Relaxed structures from a DFT study of gaseous ZrO; name: zirconium monoxide

They can include metastable forms and fragments. An ion may have rearranged or come apart. Learned potentials proposed many of the starting structures.

The neutral form of ZrO (1 O and 1 Zr atoms, singlet), relaxed in ωB97X-D3(BJ):
2
pbc="F F F"
Zr -0.17 -0.342 -0.765
O 0.17 0.342 0.765

The cation of ZrO (1 O and 1 Zr atoms, charge +1, doublet), relaxed in ωB97X-D3(BJ):
2
pbc="F F F"
Zr -0.139 -0.319 -0.766
O 0.139 0.319 0.766

The anion of ZrO (1 O and 1 Zr atoms, charge -1, doublet), relaxed in ωB97X-D3(BJ):
2
pbc="F F F"
Zr -0.196 -0.332 -0.79
O 0.196 0.332 0.79
